Relaxed structures: Pna21 LiB3O5(210) on P63mc GaN(11-20)

1 cell of LiB3O5(210) on 3 of GaN(11-20), with [001] along [0001]; the film is strained by +0.3% and −1.8% in the plane and +0.8% along its normal. The learned potential PET-MAD placed the film on the substrate, for up to three pairs of terminations. DFT then relaxed up to 6 Å on each side of the interface, with the rest of the substrate held and the rest of the film rigid, and the same atoms of each slab alone.

The interface (60 B, 72 Ga, 20 Li, 72 N and 100 O atoms), relaxed in r2SCAN+rVV10:
324
Lattice="5.1828 0 0 0 16.5361 0 0 0 50.4" pbc="T T F"
N 3.25 0.934 6.731
N 0.658 4.575 6.732
N 3.25 6.446 6.731
N 0.658 10.087 6.732
N 3.25 11.958 6.731
N 0.658 15.599 6.732
Ga 5.057 0.725 6.96
Ga 2.465 4.783 6.958
Ga 5.057 6.237 6.96
Ga 2.465 10.295 6.958
Ga 5.057 11.749 6.96
Ga 2.465 15.807 6.958
N 0.642 1.835 8.319
Ga 2.592 1.857 8.28
N 3.233 3.675 8.318
Ga 5.181 3.653 8.279
N 0.642 7.347 8.319
Ga 2.592 7.369 8.28
N 3.233 9.187 8.318
Ga 5.181 9.165 8.279
N 0.642 12.859 8.319
Ga 2.592 12.881 8.28
N 3.233 14.699 8.318
Ga 5.181 14.677 8.279
N 3.223 0.927 9.908
Ga 5.177 0.911 9.936
N 0.632 4.583 9.908
Ga 2.586 4.6 9.935
N 3.223 6.439 9.908
Ga 5.177 6.424 9.936
N 0.632 10.095 9.908
Ga 2.586 10.112 9.935
Ga 5.177 11.936 9.936
N 3.223 11.952 9.908
N 0.632 15.607 9.908
Ga 2.586 15.624 9.935
N 0.639 1.837 11.502
Ga 2.591 1.837 11.502
Ga 0 3.675 11.502
N 3.23 3.675 11.502
N 0.639 7.349 11.502
Ga 2.591 7.349 11.502
Ga 0 9.187 11.502
N 3.23 9.187 11.502
N 0.639 12.861 11.502
Ga 2.591 12.861 11.502
Ga 0 14.699 11.502
N 3.23 14.699 11.502
Ga 0 0.919 13.094
N 3.23 0.919 13.094
N 0.639 4.593 13.094
Ga 2.591 4.593 13.094
Ga 0 6.431 13.094
N 3.23 6.431 13.094
N 0.639 10.105 13.094
Ga 2.591 10.105 13.094
Ga 0 11.943 13.094
N 3.23 11.943 13.094
N 0.639 15.617 13.094
Ga 2.591 15.617 13.094
N 0.639 1.837 14.685
Ga 2.591 1.837 14.685
Ga 0 3.675 14.685
N 3.23 3.675 14.685
N 0.639 7.349 14.685
Ga 2.591 7.349 14.685
Ga 0 9.187 14.685
N 3.23 9.187 14.685
N 0.639 12.861 14.685
Ga 2.591 12.861 14.685
Ga 0 14.699 14.685
N 3.23 14.699 14.685
Ga 0 0.919 16.276
N 3.23 0.919 16.276
N 0.639 4.593 16.276
Ga 2.591 4.593 16.276
Ga 0 6.431 16.276
N 3.23 6.431 16.276
N 0.639 10.105 16.276
Ga 2.591 10.105 16.276
Ga 0 11.943 16.276
N 3.23 11.943 16.276
N 0.639 15.617 16.276
Ga 2.591 15.617 16.276
N 0.639 1.837 17.867
Ga 2.591 1.837 17.867
Ga 0 3.675 17.867
N 3.23 3.675 17.867
N 0.639 7.349 17.867
Ga 2.591 7.349 17.867
Ga 0 9.187 17.867
N 3.23 9.187 17.867
N 0.639 12.861 17.867
Ga 2.591 12.861 17.867
Ga 0 14.699 17.867
N 3.23 14.699 17.867
N 3.228 0.915 19.423
Ga 5.169 0.917 19.415
N 3.233 11.908 19.442
N 0.633 15.626 19.422
Ga 2.575 15.619 19.427
N 0.643 4.616 19.466
Ga 2.6 4.608 19.484
N 3.238 6.445 19.483
Ga 0.013 6.457 19.485
N 0.639 10.077 19.489
Ga 2.596 10.075 19.486
Ga 0.002 11.914 19.451
N 0.63 1.884 20.941
Ga 2.566 1.873 20.958
N 0.633 12.837 21.041
Ga 2.583 12.836 21.007
N 3.217 14.656 20.957
Ga 5.157 14.665 20.967
Ga 0.007 3.711 21.061
N 3.228 3.709 21.124
N 0.648 7.347 21.1
Ga 2.604 7.346 21.084
Ga 0.015 9.197 21.127
N 3.236 9.191 21.11
N 3.225 0.851 22.455
Ga 5.146 0.888 22.473
N 0.634 15.624 22.481
Ga 2.561 15.581 22.54
N 3.228 11.96 22.644
N 0.652 4.617 22.721
N 3.258 6.408 22.738
N 0.664 10.16 22.73
Ga 5.169 11.958 22.653
Ga 2.603 4.582 22.789
Ga 0.032 6.47 22.759
Ga 2.619 10.134 22.755
Ga 2.42 1.683 23.902
N 0.593 1.744 23.985
Ga 2.584 13.096 24.042
Ga 5.062 14.836 24.042
Ga 0.013 3.452 24.099
Ga 2.538 7.596 24.069
N 3.219 14.818 24.12
N 0.7 7.456 24.246
N 0.564 13.019 24.167
N 3.309 3.467 24.336
Ga 0.007 9.25 24.335
N 3.303 9.258 24.333
O 0.729 15.572 25.523
B 0.856 12.776 25.562
B 2.785 3.247 25.736
O 2.477 1.634 25.831
O 1.503 3.943 25.802
O 2.141 12.475 25.83
Li 0.367 7.171 26.097
O 0.672 10.042 26.057
O 0.059 5.476 26.724
O 5.114 12.931 26.653
B 0.339 15.901 26.714
B 1.649 9.481 26.801
Li 3.449 11.721 26.762
O 3.631 3.394 26.907
B 0.952 4.45 26.935
B 2.061 1.126 27.004
O 1.671 8.142 27.05
O 3.2 6.42 27.177
O 0.935 0.438 27.409
B 4.346 13.847 27.385
O 4.548 15.208 27.475
B 4.194 5.632 27.625
O 2.574 10.278 27.579
B 3.685 2.549 27.981
B 2.595 7.475 27.954
Li 0.852 11.512 28.025
O 2.905 1.392 28.073
O 3.367 13.244 28.088
O 1.151 3.939 28.16
O 3.644 8.351 28.482
B 3.534 9.691 28.457
O 4.29 5.126 28.886
Li 3.229 16.113 28.892
O 4.512 2.741 29.034
B 0.054 4.035 29.126
O 1.849 6.926 29.107
O 4.381 10.499 29.196
Li 0.544 1.199 29.415
B 2.697 13.435 29.351
O 1.9 14.69 29.372
O 1.742 12.31 29.557
B 1.053 7.743 29.843
O 1.047 9.093 29.781
Li 2.938 5.712 30.171
O 0.124 15.954 30.274
O 0.627 4.189 30.44
B 5.169 9.914 30.354
O 3.705 13.529 30.389
B 1.079 14.935 30.443
O 1.683 2.059 30.731
O 0.18 7.096 30.717
O 3.217 0.259 30.763
B 1.681 3.41 30.813
B 1.676 11.7 30.767
B 4.287 7.802 31.213
O 4.262 9.151 31.241
O 0.63 10.946 31.222
B 4.264 16.049 31.202
O 2.774 4.116 31.272
B 3.663 12.807 31.518
B 2.621 1.308 31.576
O 1.12 14.266 31.62
O 3.264 7.019 31.666
O 2.731 11.78 31.668
Li 0.354 5.505 31.846
O 3.692 2.122 32.147
B 3.67 3.464 32.123
Li 2.928 9.986 32.448
O 4.298 15.444 32.415
O 4.465 13.068 32.589
B 0.057 14.324 32.632
O 1.876 0.712 32.706
O 4.469 4.239 32.907
B 2.651 7.164 32.981
O 1.877 8.421 33.025
O 1.704 6.046 33.197
Li 0.335 11.504 33.167
B 1.077 1.489 33.489
O 1.102 2.831 33.469
Li 2.946 15.985 33.767
O 0.139 9.707 33.945
O 0.673 14.47 33.946
B 0.03 3.644 34.038
O 3.716 7.221 33.99
B 1.07 8.679 34.093
O 0.179 0.835 34.336
B 1.674 5.44 34.41
O 3.222 10.545 34.389
O 1.672 12.338 34.372
B 1.697 13.687 34.397
B 4.264 9.79 34.843
B 4.287 1.542 34.854
O 4.262 2.891 34.882
O 0.63 4.687 34.863
O 2.774 14.393 34.913
B 3.663 6.548 35.159
B 2.621 11.585 35.217
O 3.264 0.759 35.307
O 2.731 5.521 35.309
O 1.12 8.007 35.261
Li 0.354 15.781 35.486
O 3.692 12.399 35.788
B 3.67 13.74 35.763
Li 2.928 3.727 36.089
O 4.298 9.184 36.056
O 4.465 6.808 36.23
B 0.057 8.064 36.273
O 1.876 10.988 36.347
O 4.469 14.516 36.548
B 2.651 0.905 36.622
O 1.877 2.162 36.666
Li 0.335 5.244 36.808
O 1.704 16.322 36.838
B 1.077 11.766 37.13
O 1.102 13.107 37.11
Li 2.946 9.726 37.408
O 3.716 0.961 37.631
O 0.139 3.447 37.586
O 0.673 8.21 37.587
B 1.07 2.42 37.734
B 0.03 13.921 37.679
O 3.222 4.286 38.03
O 1.672 6.078 38.014
B 1.697 7.427 38.038
O 0.179 11.111 37.977
B 1.674 15.716 38.05
B 4.264 3.53 38.484
B 4.287 11.819 38.495
O 4.262 13.168 38.523
O 0.63 14.963 38.504
O 2.766 8.129 38.567
B 3.659 0.291 38.795
O 1.085 1.69 38.861
B 2.565 5.287 38.889
O 3.291 11.038 39
O 2.72 15.795 38.956
Li 0.403 9.521 39.17
B 3.658 7.461 39.422
O 3.611 6.117 39.492
O 4.28 2.888 39.673
Li 3.04 14.036 39.71
O 4.455 0.523 39.878
B 0.057 1.8 39.895
O 1.763 4.624 39.938
O 4.519 8.231 40.144
B 2.729 11.187 40.341
O 2.048 12.551 40.411
Li 0.578 15.668 40.356
O 1.742 10.142 40.566
B 0.994 5.377 40.782
O 1.113 6.736 40.792
O 0.672 1.981 41.174
Li 3.09 3.612 41.186
B 0.052 7.633 41.31
O 3.793 11.203 41.336
O 0.376 13.945 41.327
B 1.233 12.838 41.434
O 0.052 4.784 41.623
O 1.898 16.522 41.626
O 3.423 14.771 41.741
B 1.687 1.356 41.77
B 1.708 9.469 41.764
B 4.132 5.569 42.101
O 0.724 8.63 42.101
O 4.291 6.944 42.151
B 4.483 14.021 42.193
B 3.08 16.045 42.151
O 2.982 5.038 42.433
O 2.563 2.112 42.501
Li 2.358 6.918 42.496
B 3.678 10.522 42.52
O 1.13 12.067 42.562
O 2.727 9.569 42.696
Li 0.74 3.403 42.883
O 3.876 0.193 42.981
B 3.775 1.618 43.144
B 5.107 12.067 43.222
O 4.407 13.268 43.308
O 4.481 10.917 43.571
O 4.658 2.368 43.675

The strained slab of Pna21 LiB3O5(210) alone (60 B, 20 Li and 100 O atoms), relaxed in r2SCAN+rVV10:
180
Lattice="5.1828 0 0 0 16.5361 0 0 0 32" pbc="T T F"
O 2.062 12.881 6.939
O 1.914 4.319 7.047
O 1.816 1.964 7.301
B 2.522 3.158 7.392
B 1.181 13.623 7.484
Li 3.309 11.833 7.713
O 1.284 15.046 7.66
O 0.138 5.66 7.909
O 3.739 3.158 8.043
B 1.087 4.705 8.08
Li 4.954 8.286 8.116
O 5.156 13.118 8.13
O 0.377 10.192 8.182
B 1.881 1.216 8.422
O 3.321 6.62 8.512
O 1.695 8.293 8.475
B 1.537 9.665 8.517
B 0.477 15.735 8.475
B 4.303 5.766 8.841
O 0.812 0.477 8.873
B 4.275 13.877 8.85
O 2.645 10.447 8.989
O 4.471 15.248 8.995
B 3.821 2.394 9.178
O 2.958 1.29 9.291
O 1.194 4.019 9.265
B 2.641 7.605 9.311
Li 0.515 11.618 9.438
O 3.267 13.238 9.448
O 3.711 8.495 9.822
B 3.591 9.855 9.834
O 4.333 5.087 10.04
O 4.627 2.687 10.212
B 0.137 4.044 10.263
Li 3.172 16.113 10.264
O 1.93 7.003 10.479
O 4.357 10.61 10.686
B 2.651 13.427 10.729
O 1.875 14.715 10.745
Li 0.444 1.211 10.924
O 1.687 12.345 10.954
O 1.03 9.121 11.144
B 1.072 7.774 11.207
Li 3.017 5.72 11.441
O 0.712 4.2 11.597
B 5.158 9.949 11.739
O 0.134 15.98 11.668
O 3.683 13.544 11.758
B 1.076 14.95 11.827
O 0.17 7.1 12.046
O 3.223 0.275 12.128
O 1.698 2.069 12.079
B 1.714 3.427 12.096
B 1.668 11.711 12.146
O 2.774 4.125 12.644
B 4.288 7.81 12.585
O 4.263 9.159 12.613
O 0.631 10.955 12.595
B 4.265 16.057 12.575
B 2.622 1.317 12.948
B 3.664 12.815 12.89
O 3.265 7.027 13.038
O 2.731 11.788 13.041
O 1.121 14.274 12.992
Li 0.355 5.513 13.218
O 3.692 2.131 13.519
B 3.671 3.472 13.495
Li 2.929 9.995 13.821
O 4.298 15.452 13.787
O 4.466 13.076 13.961
B 0.058 14.332 14.005
O 1.876 0.72 14.079
O 4.47 4.248 14.279
B 2.651 7.173 14.353
O 1.877 8.43 14.397
Li 0.336 11.512 14.539
O 1.705 6.054 14.57
O 1.103 2.839 14.842
B 1.078 1.498 14.861
Li 2.947 15.993 15.14
O 0.14 9.715 15.317
O 0.674 14.478 15.318
B 0.031 3.653 15.41
O 3.717 7.229 15.363
B 1.071 8.688 15.465
O 0.18 0.843 15.709
O 1.672 12.346 15.745
B 1.675 5.448 15.782
O 3.223 10.554 15.761
B 1.697 13.695 15.769
B 4.288 1.551 16.226
O 0.631 4.695 16.236
B 4.265 9.798 16.216
O 4.263 2.9 16.254
O 2.774 14.401 16.285
B 3.664 6.556 16.531
O 1.121 8.015 16.633
B 2.622 11.593 16.589
O 3.265 0.768 16.679
O 2.731 5.529 16.682
Li 0.355 15.79 16.859
B 3.671 13.749 17.136
O 3.692 12.408 17.16
O 4.298 9.193 17.428
Li 2.929 3.735 17.462
O 4.466 6.816 17.602
B 0.058 8.073 17.646
O 1.876 10.997 17.72
O 4.47 14.524 17.92
B 2.651 0.913 17.994
O 1.877 2.17 18.038
Li 0.336 5.252 18.18
O 1.705 16.331 18.21
B 1.078 11.774 18.502
O 1.103 13.116 18.483
Li 2.947 9.734 18.781
O 3.717 0.97 19.004
O 0.14 3.456 18.958
O 0.674 8.218 18.959
B 1.071 2.428 19.106
B 0.031 13.929 19.051
O 0.18 11.12 19.349
O 3.223 4.294 19.402
O 1.672 6.087 19.386
B 1.697 7.436 19.41
B 1.675 15.725 19.423
B 4.265 3.538 19.857
O 2.767 8.138 19.94
B 4.288 11.827 19.867
O 4.263 13.177 19.895
O 0.631 14.972 19.877
B 3.659 0.299 20.168
O 1.085 1.698 20.234
B 2.566 5.295 20.261
O 2.721 15.804 20.329
O 3.292 11.047 20.373
Li 0.404 9.53 20.542
B 3.659 7.469 20.795
O 3.612 6.125 20.864
O 4.281 2.896 21.046
Li 3.041 14.045 21.083
O 4.456 0.532 21.25
B 0.058 1.808 21.267
O 1.763 4.632 21.311
O 4.519 8.239 21.517
B 2.729 11.196 21.713
Li 0.579 15.676 21.729
O 2.049 12.56 21.783
O 1.743 10.15 21.939
B 0.995 5.385 22.155
O 1.113 6.744 22.164
O 0.673 1.989 22.547
Li 3.091 3.62 22.559
B 0.053 7.642 22.682
O 3.794 11.211 22.708
O 0.377 13.953 22.7
B 1.234 12.846 22.806
O 0.053 4.792 22.996
O 1.899 16.53 22.998
B 1.688 1.364 23.142
B 1.709 9.477 23.137
O 3.424 14.779 23.113
B 4.133 5.578 23.474
O 4.292 6.953 23.524
O 0.725 8.639 23.473
B 3.081 16.053 23.523
B 4.484 14.03 23.565
O 2.983 5.047 23.805
O 2.564 2.121 23.873
Li 2.359 6.926 23.869
B 3.678 10.531 23.892
O 1.131 12.075 23.934
O 2.727 9.578 24.069
Li 0.74 3.411 24.255
O 3.877 0.201 24.354
B 3.776 1.627 24.517
B 5.108 12.075 24.595
O 4.408 13.276 24.68
O 4.482 10.926 24.944
O 4.658 2.377 25.047
